Relaxed structures: I41/amd Sn(110) on Fm-3m YB12(110)

6 cells of Sn(110) on 2 of YB12(110), with [001] along [1-1-2]; the film is strained by +4.8% and −4.0% in the plane and −0.4% along its normal. The learned potential PET-MAD placed the film on the substrate, for up to three pairs of terminations. DFT then relaxed up to 6 Å on each side of the interface, with the rest of the substrate held and the rest of the film rigid, and the same atoms of each slab alone.

The interface (B96Sn36Y8), relaxed in r2SCAN+rVV10:
140
Lattice="5.2946 7.4878 0 -5.2946 7.4878 0 0 0 34.56" pbc="T T F"
B 0.913 2.872 6.589
B 0.915 4.621 6.588
B 0.913 10.36 6.589
B 0.915 12.109 6.588
B -3.087 7.486 6.748
B 2.208 7.486 6.748
B -0.61 2.211 6.768
B -0.607 5.285 6.765
B -0.61 9.699 6.768
B -0.607 12.773 6.765
B -1.704 6.464 7.191
B 3.591 6.464 7.191
B -1.705 8.516 7.197
B 3.589 8.516 7.197
B -3.548 6.007 7.311
B 1.747 6.007 7.311
B -3.554 8.965 7.301
B 1.74 8.965 7.301
B -0.262 3.748 7.496
B -0.262 11.236 7.496
B -4.326 7.487 8.098
B 0.968 7.487 8.098
B -0.756 7.487 8.238
B 4.539 7.487 8.238
Y 2.646 3.742 8.319
Y 2.646 11.23 8.319
B -3.51 6.156 9.126
B 1.784 6.156 9.126
B -1.733 6.272 9.131
B 3.561 6.271 9.131
B -1.727 8.703 9.136
B 3.567 8.703 9.136
B -3.508 8.819 9.122
B 1.786 8.819 9.122
B -0.144 3.746 9.221
B -0.144 11.233 9.221
B -0.896 2.414 10.038
B 0.889 2.504 9.998
B 0.887 4.986 10.001
B -0.899 5.075 10.035
B -2.718 7.488 9.997
B 2.577 7.488 9.997
B -0.896 9.902 10.038
B 0.889 9.992 9.998
B 0.887 12.474 10.001
B -0.899 12.562 10.035
Y 0 0 10.889
B -1.789 3.744 10.889
B 1.789 3.744 10.889
Y 0 7.488 10.889
B -1.789 11.232 10.889
B 1.789 11.232 10.889
B -2.682 7.49 11.745
B 2.611 7.486 11.745
B -0.917 2.497 11.826
B 0.88 2.503 11.803
B -0.918 4.996 11.82
B 0.881 4.983 11.808
B -0.917 9.987 11.829
B 0.88 9.988 11.8
B -0.917 12.48 11.822
B 0.881 12.471 11.806
B -3.552 6.194 12.641
B -1.782 6.205 12.646
B 1.743 6.192 12.644
B 3.513 6.202 12.648
B -3.557 8.781 12.643
B -1.786 8.776 12.648
B 1.738 8.779 12.641
B 3.509 8.775 12.645
B -0.019 3.747 12.735
B -0.013 11.23 12.736
B -4.455 7.485 13.437
B -0.869 7.491 13.433
B 0.838 7.485 13.433
B 4.424 7.49 13.435
Y 2.632 3.744 13.481
Y 2.631 11.229 13.474
B -3.569 6.298 14.435
B -1.75 6.319 14.445
B 1.723 6.312 14.444
B 3.543 6.308 14.445
B -3.575 8.673 14.44
B -1.755 8.659 14.45
B 1.717 8.662 14.438
B 3.537 8.67 14.44
B -0.016 3.751 14.51
B -0.001 11.226 14.51
B -0.865 2.382 15.275
B 0.859 2.381 15.309
B -0.895 5.119 15.312
B 0.831 5.118 15.292
B -2.676 7.484 15.341
B 2.636 7.493 15.341
B -0.864 9.859 15.289
B 0.863 9.856 15.31
B -0.893 12.593 15.309
B 0.831 12.594 15.28
B 1.761 3.689 15.855
B -1.793 3.809 15.851
B 1.757 11.165 15.851
B -1.8 11.289 15.86
Y 5.279 7.486 16.029
Y -0.016 7.487 16.06
Sn -0.894 2.655 17.695
Sn 1.099 4.911 17.734
Sn -2.704 7.421 17.714
Sn 2.674 7.547 17.712
Sn -1.117 10.068 17.735
Sn 0.875 12.322 17.698
Sn -0.881 6.26 19.722
Sn 0.887 8.751 19.719
Sn 4.364 6.224 19.783
Sn -4.426 8.704 19.776
Sn -2.644 3.769 19.863
Sn 2.618 3.707 20.045
Sn -1.17 2.176 21.912
Sn 2.368 7.18 21.888
Sn -2.39 7.812 21.887
Sn 1.152 12.803 21.924
Sn 0.562 4.708 21.983
Sn -0.586 10.276 21.992
Sn 0.915 1.34 23.982
Sn 2.68 3.836 23.982
Sn -1.732 5.084 23.982
Sn 4.445 6.332 23.982
Sn 0.033 7.58 23.982
Sn 1.798 10.075 23.982
Sn -0.415 3.197 26.11
Sn 1.35 5.693 26.11
Sn -3.062 6.941 26.11
Sn 3.115 8.189 26.11
Sn -1.297 9.437 26.11
Sn 0.468 11.933 26.11
Sn 0.033 0.094 28.042
Sn 1.798 2.59 28.042
Sn -2.614 3.838 28.042
Sn 3.563 5.086 28.042
Sn -0.849 6.334 28.042
Sn 0.915 8.83 28.042

The strained slab of I41/amd Sn(110) alone (Sn36), relaxed in r2SCAN+rVV10:
36
Lattice="5.2946 7.4878 0 -5.2946 7.4878 0 0 0 24" pbc="T T F"
Sn -0.562 2.702 6.83
Sn 1.199 5.211 6.814
Sn -3.215 6.408 6.822
Sn -1.47 8.929 6.827
Sn 2.945 7.699 6.889
Sn 0.286 11.416 6.868
Sn -2.462 3.94 8.828
Sn -0.704 6.456 8.795
Sn -5.146 7.595 8.83
Sn -3.415 10.123 8.794
Sn -1.652 12.618 8.846
Sn 1.033 8.962 8.851
Sn 0.281 4.077 10.97
Sn 2.055 6.565 11.005
Sn -2.338 7.884 10.956
Sn 3.806 9.068 10.975
Sn -0.565 10.375 11.001
Sn 1.198 12.871 10.98
Sn 0.89 1.289 13.047
Sn 2.655 3.785 13.047
Sn -1.757 5.033 13.047
Sn 4.42 6.281 13.047
Sn 0.008 7.529 13.047
Sn 1.773 10.025 13.047
Sn -0.44 3.147 15.175
Sn 1.325 5.643 15.175
Sn -3.087 6.891 15.175
Sn 3.09 8.139 15.175
Sn -1.322 9.387 15.175
Sn 0.443 11.883 15.175
Sn 0.008 0.044 17.107
Sn 1.773 2.54 17.107
Sn -2.639 3.788 17.107
Sn 3.538 5.036 17.107
Sn -0.874 6.284 17.107
Sn 0.891 8.779 17.107

The interface (B96Sn36Y8), relaxed in r2SCAN+rVV10:
140
Lattice="5.2946 7.4878 0 -5.2946 7.4878 0 0 0 35.84" pbc="T T F"
Y -5.284 7.489 7.095
Y 0.011 7.489 7.095
B -1.731 3.742 7.283
B 1.748 3.746 7.281
B -1.731 11.23 7.283
B 1.748 11.234 7.281
B -0.851 2.389 7.768
B 0.855 2.404 7.779
B -0.851 5.099 7.772
B 0.852 5.086 7.78
B -2.673 7.49 7.798
B 2.621 7.49 7.798
B -0.851 9.877 7.768
B 0.855 9.892 7.779
B -0.851 12.587 7.772
B 0.852 12.573 7.78
B -1.733 6.311 8.64
B 3.562 6.311 8.64
B -1.733 8.666 8.641
B 3.562 8.666 8.641
B -0.015 3.744 8.655
B -3.553 6.278 8.651
B 1.742 6.278 8.651
B -3.553 8.7 8.654
B 1.742 8.7 8.654
B -0.015 11.232 8.655
Y -2.646 3.743 9.674
B -4.43 7.489 9.661
B -0.848 7.489 9.667
B 0.865 7.489 9.661
B 4.446 7.489 9.667
Y -2.646 11.23 9.674
B -0.005 3.745 10.402
B -0.005 11.233 10.402
B -3.529 6.189 10.458
B -1.761 6.193 10.456
B 1.765 6.189 10.458
B 3.534 6.193 10.456
B -3.532 8.786 10.461
B -1.762 8.785 10.456
B 1.763 8.786 10.461
B 3.533 8.785 10.456
B -0.89 2.489 11.307
B 0.889 2.492 11.307
B -0.891 5 11.307
B 0.89 4.999 11.307
B -2.648 7.488 11.328
B 2.646 7.488 11.328
B -0.89 9.976 11.307
B 0.889 9.979 11.307
B -0.891 12.488 11.307
B 0.891 12.487 11.307
Y -0.013 7.49 12.216
Y 5.287 7.491 12.217
B -1.782 3.748 12.259
B 1.775 3.74 12.272
B -1.783 11.23 12.262
B 1.774 11.234 12.283
B 0.895 2.423 13.101
B -0.885 2.451 13.091
B -0.873 5.038 13.081
B 0.904 5.051 13.107
B -2.609 7.502 13.078
B 2.674 7.479 13.069
B 0.903 9.905 13.109
B -0.877 9.961 13.104
B -0.864 12.515 13.078
B 0.916 12.568 13.104
B 0.045 3.738 13.928
B -1.755 6.243 13.943
B 3.547 6.228 13.918
B 0.09 11.247 13.932
B -3.547 6.295 14.032
B 1.751 6.259 14.018
B -3.564 8.695 14.015
B 1.742 8.678 14.024
B 3.531 8.735 13.969
B -1.759 8.766 13.982
Y 2.591 3.74 14.831
Y 2.632 11.233 14.787
B -4.529 7.505 14.977
B 0.772 7.468 14.961
B -0.95 7.493 15.088
B 4.335 7.483 15.086
B 0.124 3.716 15.638
B 3.469 6.004 15.633
B 0.237 11.252 15.632
B -1.815 6.048 15.671
B -1.767 8.948 15.738
B 3.472 8.907 15.732
B 1.689 6.331 15.897
B -3.585 6.419 15.924
B 1.713 8.54 15.931
B -3.564 8.613 15.918
B -0.99 2.765 16.53
B -0.966 4.714 16.509
B 3.067 7.42 16.505
B -2.213 7.491 16.522
B 0.696 9.79 16.456
B -0.926 10.329 16.511
B -0.925 12.159 16.501
B 0.742 2.393 16.556
B 0.728 5.087 16.618
B 0.791 12.63 16.607
Sn -2.721 4.3 18.232
Sn 4.008 6.238 18.312
Sn -0.214 1.733 18.704
Sn 1.54 4.325 18.657
Sn -1.622 7.225 18.712
Sn 0.042 9.65 18.74
Sn 2.469 9.247 20.521
Sn 0.739 6.726 20.661
Sn -1.915 10.619 20.701
Sn -0.854 4.129 20.752
Sn -3.498 7.964 20.788
Sn -0.062 13.099 20.93
Sn 3.782 7.376 22.745
Sn -0.612 8.558 22.716
Sn 1.251 10.994 22.723
Sn 0.36 2.265 22.807
Sn 2.073 4.867 22.814
Sn -2.273 5.995 22.81
Sn -1.847 3.03 24.844
Sn -0.082 5.526 24.844
Sn -4.494 6.774 24.844
Sn 1.683 8.022 24.844
Sn -2.729 9.27 24.844
Sn -0.965 11.766 24.844
Sn -0.53 1.144 26.972
Sn 1.235 3.64 26.972
Sn -3.177 4.888 26.972
Sn 3 6.136 26.972
Sn -1.412 7.384 26.972
Sn 0.353 9.88 26.972
Sn -0.964 4.281 28.904
Sn 0.801 6.777 28.904
Sn -3.612 8.024 28.904
Sn 2.565 9.272 28.904
Sn -1.847 10.52 28.904
Sn -0.082 13.016 28.904

The interface (B96Sn36Y8), relaxed in r2SCAN+rVV10:
140
Lattice="5.2946 7.4878 0 -5.2946 7.4878 0 0 0 35.84" pbc="T T F"
B -0.635 2.069 6.756
B 1.001 2.271 6.828
B -0.635 9.557 6.756
B 1.001 9.759 6.828
B -1.668 8.42 7.219
B 3.627 8.42 7.219
B 0.039 3.433 7.296
B 0.039 10.92 7.296
B -3.289 8.607 7.396
B 2.006 8.607 7.396
Y -2.607 3.713 8.139
Y -2.607 11.201 8.139
B -4.316 7.45 8.418
B -0.829 7.44 8.372
B 0.979 7.45 8.418
B 4.465 7.44 8.372
B -0.003 3.746 8.959
B -3.456 6.111 9.011
B 1.839 6.111 9.011
B -1.764 6.154 9.047
B 3.531 6.154 9.047
B -1.833 8.844 9.035
B 3.462 8.844 9.035
B -0.003 11.234 8.959
B -3.551 8.839 9.148
B 1.744 8.839 9.148
B -0.934 2.569 9.893
B -0.887 4.933 9.887
B 0.943 4.905 9.859
B -2.674 7.504 9.902
B 2.621 7.504 9.902
B -0.934 10.056 9.893
B -0.887 12.421 9.887
B 0.943 12.393 9.859
B 0.875 2.557 9.956
B 0.875 10.045 9.956
Y -0.001 7.483 10.824
Y -0.001 14.971 10.824
B -1.789 3.746 10.897
B 1.792 3.745 10.907
B -1.789 11.233 10.897
B 1.792 11.233 10.907
B -2.648 7.481 11.643
B 2.646 7.481 11.643
B -0.871 2.447 11.677
B 0.891 2.467 11.723
B -0.886 5.036 11.683
B 0.878 5.044 11.666
B -0.871 9.935 11.677
B 0.891 9.955 11.723
B -0.886 12.524 11.683
B 0.878 12.532 11.666
B -1.761 6.241 12.542
B 1.743 6.248 12.532
B -3.555 6.252 12.526
B -1.747 8.726 12.54
B 3.549 8.727 12.548
B -0.003 3.754 12.576
B 3.534 6.236 12.553
B -3.539 8.741 12.573
B 1.762 8.741 12.578
B 0.016 11.232 12.587
B -4.445 7.488 13.473
B -0.866 7.491 13.47
B 0.849 7.484 13.463
B 4.427 7.487 13.479
Y -2.654 11.218 13.523
Y 2.643 11.22 13.511
B 0.004 3.777 14.296
B -3.544 6.217 14.313
B -1.757 6.226 14.318
B 1.758 6.234 14.324
B 3.542 6.207 14.331
B -3.57 8.77 14.35
B -1.752 8.782 14.327
B 3.528 8.771 14.338
B 0.023 11.225 14.324
B 1.725 8.731 14.369
B -0.89 2.49 15.202
B 0.858 2.473 15.234
B -0.874 5.038 15.17
B 0.891 5.04 15.171
B -2.66 7.537 15.175
B 2.666 7.498 15.23
B -0.895 12.484 15.193
B 0.879 12.508 15.174
B 0.837 9.897 15.274
B -0.912 9.957 15.264
Y -0.035 7.369 16.032
Y -0.016 14.865 16.038
B 1.766 3.735 16.085
B -1.782 3.768 16.075
B -1.767 11.165 16.123
B 1.781 11.241 16.061
B -2.685 7.163 16.769
B 2.602 7.454 16.937
B -0.912 4.989 17.01
B 0.848 5.014 17.001
B -0.842 12.439 17
B 0.839 12.448 17.012
Sn -0.063 2.752 17.569
B 3.546 6.281 17.726
Sn 1.583 9.498 17.684
B 1.805 6.187 17.802
B -3.629 6.273 17.77
B -1.785 6.278 17.816
Sn 2.81 4.006 18.449
Sn -2.768 4.499 19.087
Sn -0.601 7.852 19.139
Sn -0.039 14.696 19.233
Sn 1.464 6.347 20.482
Sn -0.341 3.9 20.994
Sn 3.28 8.675 21.036
Sn -1.352 9.967 21.091
Sn 0.303 12.405 21.175
Sn -3.196 7.618 21.28
Sn -1.669 5.645 23.029
Sn 0.126 8.143 23.037
Sn 1.82 10.656 23.038
Sn 0.934 2.131 23.112
Sn 2.718 4.57 23.105
Sn 4.506 7.012 23.135
Sn -1.268 2.566 25.136
Sn 0.497 5.062 25.136
Sn -3.915 6.31 25.136
Sn 2.262 7.558 25.136
Sn -2.151 8.806 25.136
Sn -0.386 11.302 25.136
Sn 0.049 0.68 27.265
Sn 1.814 3.176 27.265
Sn -2.598 4.423 27.265
Sn 3.579 5.671 27.265
Sn -0.833 6.919 27.265
Sn 0.932 9.415 27.265
Sn -0.386 3.816 29.197
Sn 1.379 6.312 29.197
Sn -3.033 7.56 29.197
Sn 3.144 8.808 29.197
Sn -1.268 10.056 29.197
Sn 0.497 12.552 29.197
